Relaxed structures: amorphous Sn52Ga29Mg19 oxide

A learned potential made each cell by melting and quenching, and DFT then relaxed it at 0 K.

A cell of the glass, with its volume free (Ga10Mg7O60Sn19), relaxed in r2SCAN+rVV10:
96
Lattice="10.5422 0 0 0 10.5422 0 0 0 10.5422" pbc="T T T"
O 0.404 0.225 0.019
Sn 1.9 4.718 0.098
Mg 5.048 6.319 0.448
O 2.957 0.874 0.501
O 5.973 10.063 0.731
Sn 7.261 1.111 0.868
O 6.11 4.713 0.943
O 9.224 7.672 0.911
O 3.185 5.953 0.992
Mg 7.561 8.701 1.063
Sn 1.123 1.757 1.18
Ga 4.369 9.555 1.475
O 1.82 3.544 1.86
O 4.789 7.723 2.018
O 9.731 1.781 2.119
O 0.81 6.1 2.234
Ga 2.823 7.227 2.232
O 2.63 9.091 2.277
O 8.644 4.757 2.378
O 6.904 2.379 2.499
O 7.803 10.362 2.58
Ga 6.693 4.377 2.662
Sn 9.442 6.773 2.697
O 7.585 7.571 2.864
O 1.272 0.758 2.979
O 4.718 0.138 3.124
Sn 9.832 0.034 3.405
Ga 5.914 7.21 3.367
O 10.34 8.65 3.357
Sn 1.54 4.683 3.509
Sn 9.054 3.119 3.56
O 5.44 5.45 3.558
Sn 2.853 10.443 3.84
Sn 6.551 0.864 3.963
O 2.621 6.543 3.977
O 3.188 4.001 4.302
O 8.577 1.338 4.539
O 0.239 3.484 4.499
O 7.565 4.029 4.545
O 10.091 6.249 4.587
Mg 1.064 7.733 4.712
Ga 4.041 5.577 4.934
O 5.342 7.762 5.012
O 2.533 9.034 5.225
O 5.715 2.109 5.317
O 0.093 10.502 5.393
O 2.806 1.049 5.507
O 6.386 10.255 5.643
Mg 3.766 2.754 5.75
O 8.544 8.412 5.876
Ga 6.723 8.473 6.013
Ga 6.803 4.238 6.184
O 5.005 4.58 6.195
Mg 0.522 3.341 6.505
Sn 9.438 6.557 6.506
Mg 4.056 8.195 6.461
Ga 9.266 9.981 6.542
O 7.446 5.993 6.644
O 3.328 6.404 6.644
O 0.632 7.539 6.637
Sn 1.74 10.357 6.729
O 2.344 3.624 6.866
Sn 6.251 1.299 7.143
O 10.067 4.834 7.301
O 8.065 0.379 7.6
O 5.888 8.151 7.648
O 4.599 2.59 7.709
O 7.142 3.122 7.674
O 2.759 8.907 7.81
O 10.07 2.309 7.938
Sn 3.706 4.632 7.876
Ga 1.899 7.198 7.923
O 0.02 10.024 7.914
O 5.151 0.238 8.43
O 8.925 7.408 8.418
O 2.272 0.788 8.475
Sn 7.015 6.673 8.578
O 5.403 5.341 8.941
O 2.403 5.76 8.93
Sn 9.492 0.784 9.124
Sn 9.7 3.933 9.114
Sn 3.913 1.682 9.366
O 8.028 5.056 9.403
Mg 5.534 9.183 9.419
O 1.095 7.995 9.59
Sn 6.546 3.771 9.733
O 3.429 3.608 9.79
Sn 2.038 9.742 9.793
Ga 10.021 7.211 9.927
O 8.376 2.473 10.138
O 0.033 5.449 10.145
O 0.714 3.031 10.18
O 5.742 2.072 10.348
O 6.446 7.587 10.251
O 3.762 8.917 10.328
O 8.287 10.301 10.342

A cell of the glass, with its volume free (Ga12Mg7O65Sn20), relaxed in r2SCAN+rVV10:
104
Lattice="10.8785 0 0 0 10.8785 0 0 0 10.8785" pbc="T T T"
Ga 9.263 3.368 0.101
Sn 6.283 4.391 0.269
O 5.807 8.329 0.254
O 5.759 0.577 0.373
Sn 1.725 10.42 0.51
O 10.636 4.476 0.844
Sn 9.26 9.599 0.756
O 9.223 1.732 0.893
O 8.718 7.678 0.915
Ga 7.393 1.395 0.953
O 3.5 9.901 1.297
O 5.029 5.575 1.472
O 3.267 1.663 1.618
O 7.823 10.498 1.728
O 6.904 3.216 1.762
O 2.079 4.945 1.752
Ga 4.711 0.366 1.931
Sn 5.754 7.456 1.986
O 1.156 0.098 2.423
O 10.18 8.962 2.452
O 7.212 6.42 2.747
Sn 0.306 4.582 2.83
O 6.137 1.172 2.949
O 10.856 6.544 2.895
O 5.515 9.394 2.915
Sn 8.978 7.282 2.974
Sn 3.547 5.353 3.072
O 3.979 7.318 3.063
O 4.183 3.513 3.209
O 0.676 2.682 3.326
Sn 2.253 1.586 3.425
Sn 6.097 3.129 3.589
Sn 7.271 10.467 3.688
Sn 10.646 10.282 3.754
O 9.548 3.98 3.868
O 3.729 0.263 3.981
O 9.043 0.576 4.051
O 8.01 8.694 4.14
Sn 3.861 9.059 4.153
O 1.692 5.175 4.415
O 1.953 8.815 4.609
Mg 10.04 2.172 4.652
O 6.871 4.588 4.698
Mg 0.66 7.071 4.888
O 9.346 6.556 4.96
O 0.745 0.594 5.053
O 6.2 0.015 5.285
O 2.83 2.362 5.277
O 4.093 5.476 5.28
O 10.471 8.959 5.318
O 5.611 2.577 5.448
Ga 4.445 1.231 5.529
Sn 8.659 4.723 5.492
O 4.971 8.572 5.738
Mg 8.708 8.141 5.899
Sn 2.537 4.223 6.044
O 9.04 2.828 6.244
Mg 5.671 4.299 6.344
Ga 4.707 6.921 6.443
Sn 1.015 9.931 6.399
O 6.369 6.255 6.781
O 4.326 0.24 7.045
O 1.092 6.485 6.953
Sn 6.19 10.192 7.112
O 0.912 3.714 7.246
O 2.594 9.083 7.238
O 8.073 9.432 7.155
O 9.092 5.471 7.332
O 3.934 3.955 7.491
O 1.562 0.685 7.67
O 6.98 3.901 7.788
Ga 10.829 5.268 7.874
O 3.648 6.702 7.931
O 0.032 9.032 7.985
O 6.772 1.004 8.053
Sn 8.231 2.378 8.089
O 9.756 0.937 8.275
Ga 7.278 5.681 8.296
Ga 3.06 10.646 8.33
Ga 9.369 9.981 8.404
Sn 1.879 7.649 8.575
Sn 0.593 2.112 8.699
O 5.575 9.242 8.746
O 8.067 7.141 9.095
O 9.928 3.364 9.151
Sn 3.875 5.047 9.178
Mg 5.611 1.655 9.53
O 0.179 6.156 9.531
O 5.769 5.626 9.6
O 3.796 0.843 9.668
Ga 6.959 8.424 9.701
O 2.613 9.31 9.75
O 2.06 3.702 9.794
O 8.27 9.804 9.892
O 7.298 2.565 10.128
O 2.631 6.337 10.17
O 4.598 3.389 10.361
O 1.316 1.349 10.493
Mg 9.299 6.431 10.458
Mg 4.598 9.752 10.479
Ga 3.031 2.284 10.72
O 0.08 9.626 10.698
O 8.186 4.905 10.808
Ga 1.312 5.145 10.847

A cell of the glass, with its volume free (Ga10Mg7O60Sn19), relaxed in r2SCAN+rVV10:
96
Lattice="10.6309 0 0 0 10.6309 0 0 0 10.6309" pbc="T T T"
O 7.408 0.682 0.089
Sn 2.395 1.047 0.193
O 2.404 8.418 0.219
O 0.677 0.047 0.334
Ga 9.327 0.346 0.506
O 9.619 2.248 0.485
O 6.16 3.32 0.542
Mg 0.407 8.645 0.487
Sn 4.265 4.256 0.708
Ga 1.174 5.32 0.655
O 10.351 6.554 1.01
O 4.766 6.57 1.069
O 5.947 8.93 1.143
O 3.333 2.514 1.298
Sn 4.011 8.728 1.259
O 3.581 0.03 1.538
Sn 6.721 7.047 1.572
O 2.725 5.229 1.675
O 7.812 5.196 1.689
O 0.464 4.108 2.046
O 9.238 0.51 2.45
O 8.343 7.967 2.394
Sn 10.162 2.44 2.456
O 0.371 8.633 2.514
Sn 6.8 3.553 2.636
O 5.037 4.488 2.608
Ga 4.161 1.487 2.726
O 5.979 1.717 2.958
Ga 4.331 6.293 2.982
Sn 10.035 6.899 2.99
O 1.06 1.199 3.112
O 3.631 8.13 3.158
O 8.498 2.907 3.432
Mg 1.913 4.428 3.378
O 6.076 6.878 3.494
Sn 10.61 10.118 3.746
Mg 7.527 0.635 3.828
O 1.013 6.161 3.913
O 6.274 9.667 3.922
O 3.308 2.896 4.006
O 3.466 0.364 4.202
Sn 7.561 8.157 4.286
O 3.405 5.55 4.438
O 8.715 6.424 4.47
O 8.891 9.635 4.621
O 0.781 3.323 4.74
Sn 4.519 9.413 4.728
O 6.205 3.82 4.9
Sn 2.026 1.659 5.006
Ga 4.39 4.043 5.046
O 1.177 8.791 5.135
Sn 2.228 7.083 5.244
O 0.426 0.562 5.558
O 7.615 1.152 5.724
O 3.959 7.912 5.844
Ga 10.362 4.073 5.982
Ga 7.143 2.79 6.165
O 7.259 7.767 6.193
O 8.541 4.022 6.381
O 10.303 5.907 6.395
Sn 8.159 6.025 6.592
O 5.229 10.117 6.552
Ga 0.701 9.714 6.686
O 3.881 4.084 6.795
O 2.805 1.501 6.867
Mg 8.188 10.609 7.144
O 2.071 6.688 7.209
O 9.726 9.45 7.366
O 0.613 3.769 7.639
O 6.325 5.857 7.574
Mg 5.888 8.115 7.562
Sn 3.816 10.571 7.816
O 6.222 2.773 7.886
O 2.075 9.586 7.898
Ga 5.263 4.449 7.975
Mg 2.713 3.106 8.136
Sn 0.477 5.901 8.267
O 7.36 9.212 8.426
O 8.857 1.52 8.512
O 9.01 6.508 8.484
Ga 9.144 8.465 8.788
O 4.375 8.607 8.79
Sn 2.549 7.803 8.932
O 0.433 7.803 9.146
Sn 10.225 2.805 9.225
O 8.281 3.936 9.387
O 4.12 4.106 9.387
O 3.901 0.95 9.472
O 1.532 2.427 9.625
O 2.089 5.877 9.64
Sn 7.151 2.311 9.662
O 10.521 4.731 9.961
Mg 7.091 9.424 10.315
O 7.392 7.053 10.351
Sn 8.687 5.57 10.457
O 9.15 9.214 10.541

A cell of the glass, with its volume free (Ga12Mg7O65Sn20), relaxed in r2SCAN+rVV10:
104
Lattice="10.7412 0 0 0 10.7412 0 0 0 10.7412" pbc="T T T"
O 1.709 1.253 0.097
Sn 9.164 1.405 0.188
O 7.872 3.285 0.377
O 2.784 3.757 0.397
O 0.27 5.074 0.351
O 5.487 4.262 0.538
Sn 6.571 8.123 0.451
Sn 0.892 3.139 0.67
O 7.424 0.661 0.832
O 10.372 7.895 0.929
Sn 6.056 2.239 0.971
Sn 3.845 5.378 1.034
O 10.156 10.476 0.972
O 4.254 1.473 1.176
O 2.817 9.236 1.23
O 5.639 9.701 1.374
O 9.91 2.51 1.768
O 5.217 7.048 1.792
Sn 2.033 0.332 1.864
O 7.926 8.709 1.922
Sn 0.141 6.292 1.968
O 2.113 6.505 2.105
Ga 8.408 3.704 2.3
O 1.633 2.335 2.506
Ga 7.055 10.334 2.494
Sn 4.267 9.044 2.643
Sn 9.834 9.211 2.588
O 6.993 2.389 2.731
O 9.773 4.926 2.856
O 3.924 4.905 2.977
O 7.151 4.993 3.129
O 3.442 0.048 3.246
O 0.866 10.055 3.289
O 10.133 7.472 3.525
Mg 0.043 3.074 3.641
Ga 5.771 6.291 3.56
O 8.593 10.565 3.608
Mg 2.994 3.197 3.755
Ga 2.667 6.047 3.837
O 5.81 10.118 3.954
O 4.789 2.537 4.098
O 4.12 7.585 4.087
O 1.405 4.523 4.219
O 8.784 3.131 4.277
Mg 8.754 6.051 4.335
Sn 6.507 3.506 4.487
O 7.118 7.31 4.457
O 10.704 1.429 4.748
Sn 4.584 0.726 4.906
Sn 8.729 1.275 5.003
O 5.278 5.159 5.027
O 2.614 1.711 5.119
Sn 1.326 0.098 5.235
O 1.989 6.845 5.398
O 6.803 1.724 5.632
O 3.168 9.977 5.59
O 7.469 4.633 6.007
O 9.936 6.082 6.025
Ga 7 8.313 5.956
Sn 3.503 8.044 6.088
Sn 0.968 5.094 6.172
O 2.818 4.182 6.448
O 5.384 9.066 6.478
O 8.558 9.101 6.548
O 0.747 9.438 6.591
Ga 5.927 5.616 6.726
Mg 10.239 7.944 6.67
O 9.125 1.072 6.909
O 4.585 1.49 6.889
Ga 2.859 2.349 6.918
O 10.516 3.591 6.978
O 4.266 6.515 7.108
Ga 8.793 4.202 7.179
O 7.018 7.019 7.348
O 1.497 1.055 7.393
Ga 6.23 1.924 7.73
Ga 8.38 10.417 7.832
Mg 10.551 1.878 8.007
O 3.164 8.726 7.983
O 1.412 5.755 8.075
Ga 1.852 10.1 8.123
O 6.639 0.128 8.201
O 7.64 3.009 8.254
O 5.419 4.612 8.271
Sn 3.338 5.148 8.319
Sn 4.988 9.738 8.362
O 2.895 3.125 8.67
O 9.972 7.555 8.678
O 8.724 5.214 8.773
Ga 8.116 7.071 8.823
O 3.542 0.166 9.107
O 9.547 0.143 9.218
Mg 10.634 5.688 9.268
O 5.565 2.207 9.634
O 1.256 9.26 9.641
Sn 6.885 4.39 9.698
O 5.098 8.456 9.836
O 7.99 8.776 9.769
O 10.39 2.604 9.852
Sn 3.552 1.934 10.111
O 3.367 6.284 10.064
Mg 3.006 8.316 10.147
Sn 10.092 9.087 10.092
O 7.134 6.359 10.328

A cell of the glass, with its volume free (Ga10Mg7O60Sn19), relaxed in r2SCAN+rVV10:
96
Lattice="10.4939 0 0 0 10.4939 0 0 0 10.4939" pbc="T T T"
O 3.625 2.013 0.108
O 5.87 3.173 0.18
O 5.174 10.27 0.232
Sn 6.751 1.228 0.331
O 2.121 7.64 0.545
O 0.94 10.482 0.484
O 8.994 5.768 0.614
Sn 0.28 6.833 0.647
O 8.17 10.365 0.703
Ga 2.087 1.359 0.833
O 3.483 4.35 1.003
Ga 4.488 5.984 1.322
O 8.459 2.716 1.568
Ga 4.614 2.795 1.618
O 6.21 5.498 1.68
Sn 7.595 6.854 1.74
O 1.138 2.769 1.766
O 4.504 7.888 1.764
Ga 4.484 9.774 1.828
O 2.952 0.328 2.224
O 5.901 1.523 2.195
O 10.011 8.065 2.214
Mg 1.151 9.62 2.234
O 0.684 5.666 2.269
Ga 9.992 2.198 2.507
Mg 8.769 9.813 2.509
Sn 2.152 4.333 2.685
O 7.255 8.563 2.661
O 3.421 5.893 2.936
O 10.328 0.451 2.995
O 3.693 2.976 3.273
O 8.522 5.966 3.364
Ga 10.259 6.705 3.56
O 1.954 8.486 3.556
Sn 3.83 7.678 3.727
O 4.784 9.664 3.696
Mg 7.127 2.197 3.799
O 7.817 0.273 4.092
Mg 3.72 0.89 4.113
O 9.282 2.694 4.171
O 6.437 4.055 4.448
O 1.141 4.38 4.497
Sn 6.649 9.163 4.546
O 5.676 7.239 4.595
Ga 4.687 3.548 4.885
Mg 9.562 0.857 4.988
Sn 7.234 5.837 4.966
O 5.369 1.766 5.056
O 4.046 5.239 5.333
O 0.35 7.035 5.277
O 8.039 7.749 5.287
O 2.355 0.284 5.495
Sn 1.591 8.899 5.523
O 10.168 9.612 5.548
Ga 10.052 3.738 5.566
O 3.348 8 5.67
O 3.017 2.947 5.839
O 8.627 4.838 6.057
Sn 2.31 4.861 6.151
O 6.144 9.806 6.348
Mg 4.636 6.817 6.487
O 0.078 2.075 6.571
Sn 9.523 7.997 6.562
O 7.905 2.063 6.778
Sn 6.055 1.235 6.905
O 6.306 5.829 6.893
Sn 2.263 1.593 7.029
O 0.546 4.713 7.008
Mg 7.228 3.994 7.259
O 3.048 6.12 7.54
O 0.845 8.368 7.505
O 4.181 0.8 7.718
O 5.486 3.125 7.754
O 8.178 7.854 8.035
Ga 9.298 1.782 8.116
O 5.092 7.852 8.278
O 2.587 3.464 8.371
O 9.517 10.436 8.454
O 1.517 0.995 8.691
Ga 0.924 4.211 8.739
Sn 6.623 6.619 8.745
O 6.655 0.022 8.798
Sn 4.746 9.73 8.808
O 7.527 4.89 9.009
O 2.879 8.994 8.984
Sn 0.89 9.676 9.142
O 10.046 3.215 9.32
Sn 2.883 6.955 9.287
O 7.883 2.173 9.449
Sn 4.336 3.594 9.367
Sn 8.245 9.265 9.529
O 1.202 5.726 9.683
O 4.612 5.77 9.757
O 10.053 8.326 9.956
Sn 8.425 3.881 10.445
O 7.093 7.744 10.392

A cell of the glass, with its volume free (Ga10Mg7O60Sn19), relaxed in r2SCAN+rVV10:
96
Lattice="10.6187 0 0 0 10.6187 0 0 0 10.6187" pbc="T T T"
O 3.028 4.858 0.209
O 1.589 9.801 0.206
O 8.2 1.475 0.256
O 0.222 1.485 0.577
O 0.274 4.508 0.721
Ga 4.796 4.847 0.708
O 6.771 7.96 0.739
O 0.026 7.63 0.833
O 5.305 3.112 1.096
O 4.187 9.052 1.142
Ga 9.536 0.238 1.175
Sn 6.208 9.75 1.224
O 8.353 6.037 1.273
O 2.866 1.326 1.511
O 7.851 3.519 1.611
O 5.06 6.108 2.022
Ga 6.829 6.682 2.033
O 5.896 0.87 2.067
O 8.147 9.855 2.102
Sn 9.4 4.667 2.217
Mg 1.866 4.382 2.286
O 2.177 6.452 2.394
Ga 4.408 2.101 2.5
Sn 3.735 7.641 2.53
Ga 7.22 2.089 2.613
O 0.087 10.18 2.569
Sn 0.551 7.896 2.687
Sn 1.995 0.255 2.977
O 8.851 1.446 3.208
O 0.096 3.565 3.233
O 3.278 3.416 3.345
O 10.381 6.123 3.335
O 2.225 8.889 3.298
O 5.046 8.607 3.564
O 7.356 7.284 3.666
O 3.763 0.791 3.901
O 6.075 2.653 3.939
Sn 8.912 10.117 4.019
O 8.255 4.731 4.149
O 1.257 1.577 4.325
O 9.906 8.391 4.268
Sn 9.959 2.373 4.676
Sn 8.961 6.563 4.71
O 7.065 10.077 4.812
O 5.339 5.42 4.984
Sn 3.016 2.279 5.109
Ga 6.677 4.094 5.083
Sn 6.223 8.24 5.073
O 9.878 0.49 5.508
Mg 6.246 1.136 5.538
O 7.965 2.398 5.689
Ga 3.902 5.331 6.028
O 2.53 3.984 6.146
O 7.926 7.637 6.058
O 4.748 2.34 6.179
O 2.443 6.56 6.202
O 10.29 3.627 6.327
O 10.082 6.453 6.412
Sn 0.97 5.213 6.633
O 5.239 7.779 6.718
O 2.364 1.137 6.771
O 7.208 4.67 6.897
Mg 0.485 0.425 7.059
O 5.451 10.541 7.112
Sn 8.484 3.225 7.444
Sn 9.153 8.003 7.62
O 7.981 9.76 7.648
Sn 4.115 1.199 7.807
Mg 3.339 7.328 7.848
O 4.188 5.442 7.929
O 0.127 9.299 7.87
Mg 6.232 5.827 8.217
O 9.813 1.653 8.324
Sn 6.1 8.972 8.267
O 7.094 2.114 8.547
O 1.22 4.915 8.6
O 7.401 7.416 8.704
O 4.475 2.737 9.005
Sn 3.057 4.071 8.98
Sn 8.244 0.445 9.124
O 4.558 8.136 9.146
O 9.982 7.126 9.201
O 3.37 0.145 9.347
O 1.76 2.507 9.411
O 8.849 3.977 9.36
O 2.054 7.658 9.407
Ga 0.425 8.756 9.73
O 6.444 10.256 9.874
Sn 10.507 3.005 9.957
O 6.137 4.934 10.008
Ga 3.239 9.013 10.118
Mg 0.889 6.173 10.228
O 9.359 9.718 10.244
Sn 6.993 3.15 10.364
Ga 2.064 0.971 10.497
Mg 8.575 7.511 10.572
